Relaxed structures from a DFT study of these cases:
- a layer of atomic O on the Al-terminated θ-CuAl2(001) surface; 9.6 O atoms/nm²
- subsurface interstitial O under the Al-terminated θ-CuAl2(001) surface
- inward diffusion of O at the Al-terminated θ-CuAl2(001) surface
- outward diffusion of O at the Al-terminated θ-CuAl2(001) surface
- the transition state for diffusion of O into the Al-terminated θ-CuAl2(001) surface

They can include metastable forms, forms that only their symmetry keeps from distorting, and reference structures, such as a clean host or a free molecule. Many lattices were held, and may come from another functional. Learned potentials proposed many of the starting structures, and made any amorphous part.

A slab (48 Al, 20 Cu and 7 O atoms), relaxed in rev-vdW-DF2 with the first 24 atoms held:
75
Lattice="8.5418 0 0 0 8.5418 0 0 0 25.7" pbc="T T F"
Al 2.135 0.783 5.5
Al 5.054 2.135 5.5
Al 7.758 2.135 5.5
Al 2.135 3.488 5.5
Al 6.406 5.054 5.5
Al 0.783 6.406 5.5
Al 3.488 6.406 5.5
Al 6.406 7.758 5.5
Cu 0 0 6.717
Cu 4.271 0 6.717
Cu 0 4.271 6.717
Cu 4.271 4.271 6.717
Al 6.406 0.783 7.934
Al 0.783 2.135 7.934
Al 3.488 2.135 7.934
Al 6.406 3.488 7.934
Al 2.135 5.054 7.934
Al 5.054 6.406 7.934
Al 7.758 6.406 7.934
Al 2.135 7.758 7.934
Cu 0 0 9.15
Cu 4.271 0 9.15
Cu 0 4.271 9.15
Cu 4.271 4.271 9.15
Al 5.056 2.119 10.322
Al 7.763 2.128 10.334
Al 2.134 3.459 10.339
Al 3.502 6.399 10.348
Al 2.135 0.76 10.363
Al 6.411 5.026 10.353
Al 0.789 6.403 10.365
Al 6.407 7.749 10.363
Cu 4.248 4.225 11.544
Cu 0.005 0 11.58
Cu 0.028 4.247 11.566
Cu 4.26 8.539 11.576
Al 6.409 3.447 12.735
Al 6.392 0.755 12.803
Al 0.605 2.118 12.799
Al 3.648 2.1 12.803
Al 2.136 5.092 12.762
Al 5.056 6.374 12.752
Al 7.755 6.395 12.776
Al 2.123 7.679 12.761
O 2.12 2.12 13.908
Cu 4.326 4.261 13.927
Cu 8.476 4.272 13.99
Cu 4.271 8.425 13.997
Cu 8.523 8.498 14.019
Al 7.596 2.105 15.109
Al 6.414 5.145 15.094
Al 2.179 0.635 15.238
Al 2.129 3.687 15.167
Al 3.407 6.298 15.214
Al 0.7 6.387 15.18
Al 6.419 7.811 15.175
Al 4.926 1.968 15.287
Cu 4.383 4.177 16.303
Cu 0.072 0.147 16.498
Cu 8.449 4.176 16.471
Cu 4.259 8.275 16.474
Al 1.114 2.24 17.4
Al 6.366 3.097 17.374
Al 5.278 6.068 17.616
Al 8.431 6.404 17.717
Al 6.492 0.107 17.757
Al 2.695 4.673 18.058
Al 3.873 1.514 18.351
O 6.755 6.862 18.404
O 5.751 1.691 18.48
O 2.566 2.865 18.481
O 1.525 6.136 18.513
Al 2.941 7.324 18.557
O 3.956 5.825 18.852
O 3.162 0.28 19.368

A slab (48 Al, 20 Cu and 7 O atoms), relaxed in rev-vdW-DF2 with the first 24 atoms held:
75
Lattice="8.5418 0 0 0 8.5418 0 0 0 25.7" pbc="T T F"
Al 2.135 0.783 5.5
Al 5.054 2.135 5.5
Al 7.758 2.135 5.5
Al 2.135 3.488 5.5
Al 6.406 5.054 5.5
Al 0.783 6.406 5.5
Al 3.488 6.406 5.5
Al 6.406 7.758 5.5
Cu 0 0 6.717
Cu 4.271 0 6.717
Cu 0 4.271 6.717
Cu 4.271 4.271 6.717
Al 6.406 0.783 7.934
Al 0.783 2.135 7.934
Al 3.488 2.135 7.934
Al 6.406 3.488 7.934
Al 2.135 5.054 7.934
Al 5.054 6.406 7.934
Al 7.758 6.406 7.934
Al 2.135 7.758 7.934
Cu 0 0 9.15
Cu 4.271 0 9.15
Cu 0 4.271 9.15
Cu 4.271 4.271 9.15
Al 5.094 2.121 10.335
Al 2.143 3.488 10.334
Al 3.513 6.397 10.344
Al 2.149 0.738 10.362
Al 7.82 2.135 10.374
Al 6.416 5.028 10.357
Al 0.839 6.413 10.353
Al 6.424 7.749 10.37
Cu 4.284 4.191 11.546
Cu 4.308 0.02 11.56
Cu 0.059 4.32 11.597
Cu 0.031 8.501 11.603
Al 0.957 2.147 12.632
Al 4.962 6.357 12.644
Al 6.48 0.821 12.745
Al 6.491 3.479 12.722
Al 7.689 6.414 12.7
Al 3.598 2.087 12.843
Al 2.218 5.034 12.84
Al 2.2 7.715 12.79
Cu 0.281 0.225 14.03
Cu 0.215 4.08 14.026
Cu 4.399 4.242 13.978
Cu 4.379 8.439 13.998
O 7.352 6.486 14.636
Al 7.704 2.149 15.121
Al 6.57 4.861 15.158
Al 3.526 6.29 15.218
Al 0.741 6.42 15.247
Al 6.602 8.127 15.171
Al 4.875 2.006 15.329
Al 2.344 0.719 15.389
Al 2.302 3.606 15.4
Cu 4.58 4.201 16.431
Cu 4.47 8.201 16.458
Cu 0.168 0.162 16.574
Cu 0.051 4.122 16.555
Al 6.564 3.08 17.528
Al 5.308 6.099 17.726
Al 6.579 0.061 17.811
Al 8.445 6.334 17.755
Al 1.404 1.657 18.114
Al 4.064 1.696 18.097
Al 2.676 4.718 18.095
Al 2.892 7.405 18.277
O 1.522 6.185 18.537
O 6.818 6.838 18.482
O 5.886 1.626 18.559
O 2.693 2.962 18.59
O 2.766 0.541 18.877
O 3.909 5.962 18.855

A slab (48 Al, 20 Cu and 7 O atoms), relaxed in rev-vdW-DF2 with the first 24 atoms held:
75
Lattice="8.5418 0 0 0 8.5418 0 0 0 25.7" pbc="T T F"
Al 2.135 0.783 5.5
Al 5.054 2.135 5.5
Al 7.758 2.135 5.5
Al 2.135 3.488 5.5
Al 6.406 5.054 5.5
Al 0.783 6.406 5.5
Al 3.488 6.406 5.5
Al 6.406 7.758 5.5
Cu 0 0 6.717
Cu 4.271 0 6.717
Cu 0 4.271 6.717
Cu 4.271 4.271 6.717
Al 6.406 0.783 7.934
Al 0.783 2.135 7.934
Al 3.488 2.135 7.934
Al 6.406 3.488 7.934
Al 2.135 5.054 7.934
Al 5.054 6.406 7.934
Al 7.758 6.406 7.934
Al 2.135 7.758 7.934
Cu 0 0 9.15
Cu 4.271 0 9.15
Cu 0 4.271 9.15
Cu 4.271 4.271 9.15
Al 5.078 2.134 10.337
Al 6.417 5.057 10.325
Al 6.418 7.752 10.325
Al 2.139 0.755 10.36
Al 7.78 2.138 10.367
Al 2.141 3.496 10.362
Al 0.791 6.411 10.369
Al 3.512 6.405 10.362
Cu 0.004 0.017 11.577
Cu 4.3 0.026 11.56
Cu 4.298 4.25 11.562
Cu 0.012 4.269 11.576
Al 6.43 0.618 12.768
Al 3.441 2.142 12.766
Al 0.861 2.158 12.767
Al 6.439 3.716 12.798
Al 2.158 5.07 12.795
Al 5.1 6.408 12.766
Al 7.807 6.426 12.819
Al 2.146 7.754 12.777
O 6.391 2.159 13.828
Cu 0.095 0.039 14.021
Cu 0.095 4.309 14.028
Cu 4.26 4.321 13.967
Cu 4.245 8.491 13.961
Al 7.846 2.195 15.131
Al 4.885 2.087 15.152
Al 6.511 5.178 15.164
Al 3.455 6.381 15.204
Al 0.755 6.451 15.2
Al 6.483 7.799 15.166
Al 2.192 0.833 15.253
Al 2.191 3.684 15.335
Cu 4.514 4.212 16.363
Cu 4.357 8.409 16.376
Cu 0.013 0.195 16.498
Cu 8.535 4.202 16.559
Al 6.477 3.196 17.442
Al 5.183 6.204 17.621
Al 8.245 6.451 17.675
Al 6.444 0.198 17.763
Al 1.273 1.878 17.951
Al 3.954 1.856 18.038
Al 2.496 4.866 17.99
Al 2.69 7.553 18.131
O 6.644 6.96 18.448
O 5.78 1.785 18.512
O 2.612 3.125 18.524
O 1.336 6.329 18.455
O 2.601 0.697 18.72
O 3.732 6.125 18.689

A slab (48 Al, 20 Cu and 7 O atoms), relaxed in rev-vdW-DF2 with the first 24 atoms held:
75
Lattice="8.5418 0 0 0 8.5418 0 0 0 25.7" pbc="T T F"
Al 2.135 0.783 5.5
Al 5.054 2.135 5.5
Al 7.758 2.135 5.5
Al 2.135 3.488 5.5
Al 6.406 5.054 5.5
Al 0.783 6.406 5.5
Al 3.488 6.406 5.5
Al 6.406 7.758 5.5
Cu 0 0 6.717
Cu 4.271 0 6.717
Cu 0 4.271 6.717
Cu 4.271 4.271 6.717
Al 6.406 0.783 7.934
Al 0.783 2.135 7.934
Al 3.488 2.135 7.934
Al 6.406 3.488 7.934
Al 2.135 5.054 7.934
Al 5.054 6.406 7.934
Al 7.758 6.406 7.934
Al 2.135 7.758 7.934
Cu 0 0 9.15
Cu 4.271 0 9.15
Cu 0 4.271 9.15
Cu 4.271 4.271 9.15
Al 2.139 0.784 10.323
Al 2.138 3.492 10.331
Al 5.057 2.134 10.353
Al 7.795 2.14 10.372
Al 6.416 5.038 10.357
Al 0.812 6.406 10.358
Al 3.489 6.404 10.364
Al 6.415 7.765 10.351
Cu 0.034 4.299 11.57
Cu 4.262 4.271 11.563
Cu 0.026 8.526 11.569
Cu 4.265 8.535 11.562
Al 6.423 0.81 12.739
Al 6.438 3.481 12.744
Al 5.116 6.399 12.721
Al 7.708 6.411 12.731
Al 3.488 2.136 12.791
Al 0.83 2.158 12.765
Al 2.145 4.858 12.842
Al 2.141 7.949 12.82
Cu 4.321 0.038 13.956
Cu 8.541 0.115 13.989
Cu 4.34 4.213 13.966
Cu 8.531 4.206 14.016
O 2.127 6.412 13.97
Al 7.612 2.159 15.126
Al 6.457 5.152 15.095
Al 0.522 6.439 15.096
Al 3.673 6.364 15.129
Al 6.448 7.833 15.116
Al 2.173 0.825 15.283
Al 4.846 2.088 15.297
Al 2.157 3.522 15.332
Cu 0.025 0.132 16.446
Cu 4.419 4.298 16.384
Cu 4.31 8.37 16.371
Cu 8.527 4.212 16.515
Al 6.434 3.262 17.42
Al 5.137 6.27 17.644
Al 8.225 6.443 17.645
Al 6.435 0.223 17.711
Al 1.264 1.97 17.795
Al 3.94 1.916 18.013
Al 2.502 4.934 18.024
Al 2.64 7.609 18.113
O 1.308 6.354 18.44
O 6.641 6.978 18.425
O 5.778 1.819 18.474
O 2.591 3.192 18.505
O 2.572 0.771 18.647
O 3.7 6.21 18.737

A slab (48 Al, 20 Cu and 7 O atoms), relaxed in rev-vdW-DF2 with the first 24 atoms held:
75
Lattice="8.5418 0 0 0 8.5418 0 0 0 25.7" pbc="T T F"
Al 2.135 0.783 5.5
Al 5.054 2.135 5.5
Al 7.758 2.135 5.5
Al 2.135 3.488 5.5
Al 6.406 5.054 5.5
Al 0.783 6.406 5.5
Al 3.488 6.406 5.5
Al 6.406 7.758 5.5
Cu 0 0 6.717
Cu 4.271 0 6.717
Cu 0 4.271 6.717
Cu 4.271 4.271 6.717
Al 6.406 0.783 7.934
Al 0.783 2.135 7.934
Al 3.488 2.135 7.934
Al 6.406 3.488 7.934
Al 2.135 5.054 7.934
Al 5.054 6.406 7.934
Al 7.758 6.406 7.934
Al 2.135 7.758 7.934
Cu 0 0 9.15
Cu 4.271 0 9.15
Cu 0 4.271 9.15
Cu 4.271 4.271 9.15
Al 2.137 0.742 10.341
Al 5.05 2.127 10.345
Al 2.136 3.48 10.349
Al 3.51 6.394 10.348
Al 6.414 7.744 10.338
Al 7.785 2.133 10.371
Al 6.417 5.028 10.37
Al 0.79 6.393 10.356
Cu 4.271 4.244 11.553
Cu 0.019 4.258 11.569
Cu -0.001 8.517 11.569
Cu 4.288 8.523 11.554
Al 2.135 7.726 12.745
Al 6.417 0.77 12.774
Al 0.84 2.119 12.768
Al 3.49 2.102 12.752
Al 6.423 3.444 12.778
Al 2.132 5.043 12.816
Al 5.06 6.368 12.769
Al 7.755 6.37 12.794
Cu 0.075 0.008 13.993
Cu 0.017 4.202 14.024
Cu 4.281 4.21 13.957
Cu 4.24 8.489 13.956
Al 7.666 2.088 15.109
Al 6.456 5.036 15.139
Al 6.431 7.694 15.055
Al 2.146 3.441 15.193
Al 0.677 6.331 15.2
Al 3.408 6.303 15.164
Al 4.848 2.018 15.258
Al 2.155 0.607 15.406
Cu 4.398 4.211 16.36
Cu 4.384 8.311 16.355
Cu 8.308 8.497 16.419
Cu 8.526 4.122 16.602
O 1.696 0.434 17.327
Al 6.384 3.131 17.39
Al 1.227 2.232 17.495
Al 4.989 6.189 17.641
Al 8.104 6.322 17.734
Al 6.329 0.089 17.8
Al 2.301 4.847 18.003
Al 3.942 1.673 18.461
O 5.798 1.761 18.53
O 2.605 2.986 18.512
O 6.495 6.828 18.474
Al 2.5 7.642 18.525
O 1.144 6.382 18.595
O 3.525 6.072 18.668
O 3.351 0.339 19.403

A slab (48 Al, 20 Cu and 7 O atoms), relaxed in rev-vdW-DF2 with the first 24 atoms held:
75
Lattice="8.5418 0 0 0 8.5418 0 0 0 25.7" pbc="T T F"
Al 2.135 0.783 5.5
Al 5.054 2.135 5.5
Al 7.758 2.135 5.5
Al 2.135 3.488 5.5
Al 6.406 5.054 5.5
Al 0.783 6.406 5.5
Al 3.488 6.406 5.5
Al 6.406 7.758 5.5
Cu 0 0 6.717
Cu 4.271 0 6.717
Cu 0 4.271 6.717
Cu 4.271 4.271 6.717
Al 6.406 0.783 7.934
Al 0.783 2.135 7.934
Al 3.488 2.135 7.934
Al 6.406 3.488 7.934
Al 2.135 5.054 7.934
Al 5.054 6.406 7.934
Al 7.758 6.406 7.934
Al 2.135 7.758 7.934
Cu 0 0 9.15
Cu 4.271 0 9.15
Cu 0 4.271 9.15
Cu 4.271 4.271 9.15
Al 2.121 3.465 10.328
Al 6.41 5.02 10.348
Al 3.489 6.406 10.316
Al 2.149 0.757 10.362
Al 5.047 2.115 10.354
Al 7.8 2.133 10.377
Al 0.774 6.407 10.365
Al 6.423 7.747 10.351
Cu 4.262 4.236 11.511
Cu 0.021 0.002 11.604
Cu 8.531 4.278 11.581
Cu 4.309 8.528 11.584
Al 6.408 3.464 12.745
Al 2.104 5.023 12.676
Al 5.117 6.378 12.656
Al 2.18 7.756 12.716
Al 6.445 0.777 12.763
Al 3.441 2.066 12.772
Al 0.836 2.181 12.783
Al 7.806 6.446 12.833
Cu 4.236 4.212 13.882
Cu 8.48 4.268 14.038
Cu 0.203 0.072 14.073
Cu 4.341 8.48 14.071
Al 3.227 6.267 14.809
Al 5.079 2.159 14.969
Al 6.329 5.284 15.037
Al 6.576 8.013 15.144
Al 7.869 2.126 15.213
Al 0.556 6.394 15.314
Al 2.061 3.956 15.399
Al 2.391 0.15 15.568
Cu 4.358 4.358 16.299
Cu 4.704 7.16 16.459
Cu 0.016 0.074 16.597
Cu 8.385 4.161 16.622
O 2.828 1.287 16.886
Al 6.238 2.935 17.296
Al 1.287 2.182 17.48
Al 6.408 8.343 17.834
Al 0.162 6.385 17.915
Al 5.694 5.519 18.097
O 5.577 1.475 18.273
Al 2.898 4.503 18.305
Al 3.74 1.415 18.468
O 1.826 6.016 18.613
O 7.01 6.685 18.655
Al 3.365 7.043 18.706
O 2.555 2.814 18.821
O 4.224 5.491 19.197
O 3.375 0.038 19.444

A slab (48 Al, 20 Cu and 7 O atoms), relaxed in rev-vdW-DF2 with the first 24 atoms held:
75
Lattice="8.5418 0 0 0 8.5418 0 0 0 25.7" pbc="T T F"
Al 2.135 0.783 5.5
Al 5.054 2.135 5.5
Al 7.758 2.135 5.5
Al 2.135 3.488 5.5
Al 6.406 5.054 5.5
Al 0.783 6.406 5.5
Al 3.488 6.406 5.5
Al 6.406 7.758 5.5
Cu 0 0 6.717
Cu 4.271 0 6.717
Cu 0 4.271 6.717
Cu 4.271 4.271 6.717
Al 6.406 0.783 7.934
Al 0.783 2.135 7.934
Al 3.488 2.135 7.934
Al 6.406 3.488 7.934
Al 2.135 5.054 7.934
Al 5.054 6.406 7.934
Al 7.758 6.406 7.934
Al 2.135 7.758 7.934
Cu 0 0 9.15
Cu 4.271 0 9.15
Cu 0 4.271 9.15
Cu 4.271 4.271 9.15
Al 5.069 2.12 10.34
Al 2.134 3.473 10.341
Al 0.797 6.399 10.349
Al 3.509 6.401 10.35
Al 6.411 7.743 10.345
Al 2.143 0.75 10.355
Al 7.805 2.134 10.368
Al 6.421 5.024 10.355
Cu 4.272 4.232 11.544
Cu 0.03 4.277 11.572
Cu 0.001 8.526 11.567
Cu 4.293 8.537 11.576
Al 6.429 3.456 12.743
Al 6.407 0.769 12.81
Al 0.832 2.139 12.777
Al 3.48 2.103 12.806
Al 2.15 5.047 12.805
Al 5.075 6.389 12.755
Al 7.774 6.402 12.793
Al 2.156 7.724 12.785
Cu 4.312 4.249 13.923
Cu 0.051 0.029 13.972
Cu 0.003 4.233 14.016
Cu 4.275 8.482 14.012
Al 7.634 2.112 15.071
Al 6.435 5.201 15.061
Al 0.72 6.351 15.171
Al 3.443 6.356 15.175
Al 2.246 0.848 15.278
Al 4.847 2.032 15.259
Al 2.143 3.668 15.325
Al 6.444 7.907 15.265
Cu 4.408 4.274 16.298
Cu 0.193 8.476 16.347
Cu 8.39 4.089 16.513
Cu 4.276 8.306 16.515
Al 6.265 3.161 17.392
Al 5.314 6.185 17.62
Al 0.899 2.227 17.67
Al 8.427 6.219 17.732
Al 6.693 0.251 17.953
Al 2.71 4.64 18.061
O 8.371 0.888 18.209
Al 3.803 1.488 18.356
O 6.844 6.948 18.407
O 5.667 1.741 18.486
O 2.482 2.837 18.528
O 1.538 6.103 18.515
Al 2.938 7.298 18.58
O 3.983 5.819 18.839
O 3.122 0.254 19.395

A slab (48 Al, 20 Cu and 7 O atoms), relaxed in rev-vdW-DF2 with the first 24 atoms held:
75
Lattice="8.5418 0 0 0 8.5418 0 0 0 25.7" pbc="T T F"
Al 2.135 0.783 5.5
Al 5.054 2.135 5.5
Al 7.758 2.135 5.5
Al 2.135 3.488 5.5
Al 6.406 5.054 5.5
Al 0.783 6.406 5.5
Al 3.488 6.406 5.5
Al 6.406 7.758 5.5
Cu 0 0 6.717
Cu 4.271 0 6.717
Cu 0 4.271 6.717
Cu 4.271 4.271 6.717
Al 6.406 0.783 7.934
Al 0.783 2.135 7.934
Al 3.488 2.135 7.934
Al 6.406 3.488 7.934
Al 2.135 5.054 7.934
Al 5.054 6.406 7.934
Al 7.758 6.406 7.934
Al 2.135 7.758 7.934
Cu 0 0 9.15
Cu 4.271 0 9.15
Cu 0 4.271 9.15
Cu 4.271 4.271 9.15
Al 2.135 0.744 10.345
Al 5.06 2.132 10.333
Al 2.134 3.477 10.344
Al 3.509 6.399 10.343
Al 6.415 7.737 10.336
Al 7.784 2.131 10.372
Al 6.419 5.021 10.373
Al 0.788 6.392 10.359
Cu 4.303 8.537 11.542
Cu 0.025 4.259 11.588
Cu 4.263 4.25 11.551
Cu 8.538 8.522 11.566
Al 3.492 2.122 12.74
Al 2.148 7.716 12.726
Al 6.438 0.798 12.788
Al 0.812 2.13 12.788
Al 6.424 3.473 12.797
Al 2.13 5.058 12.817
Al 5.081 6.384 12.755
Al 7.772 6.379 12.824
Cu 4.28 4.256 13.95
Cu 4.285 8.519 13.931
Cu 0.071 0.003 13.989
Cu 0.019 4.217 14.061
Al 2.194 0.899 15.065
Al 6.466 5.122 15.125
Al 3.44 6.402 15.146
Al 6.432 7.794 15.122
Al 4.969 2.105 15.176
Al 7.746 2.071 15.2
Al 2.154 3.703 15.327
Al 0.695 6.347 15.25
Cu 4.433 4.304 16.344
Cu 4.232 8.487 16.353
Cu 8.443 8.453 16.451
Cu 8.522 4.037 16.663
Al 6.329 3.203 17.44
Al 1.282 2.074 17.516
Al 4.873 6.304 17.647
Al 6.291 0.14 17.709
Al 8.035 6.219 17.782
O 1.178 0.357 18.017
Al 2.243 4.778 18.075
O 6.441 6.911 18.421
Al 3.919 1.539 18.513
O 5.77 1.766 18.516
O 2.639 2.908 18.517
O 3.406 6.092 18.651
O 1.017 6.201 18.753
Al 2.267 7.61 18.765
O 3.396 0.206 19.488
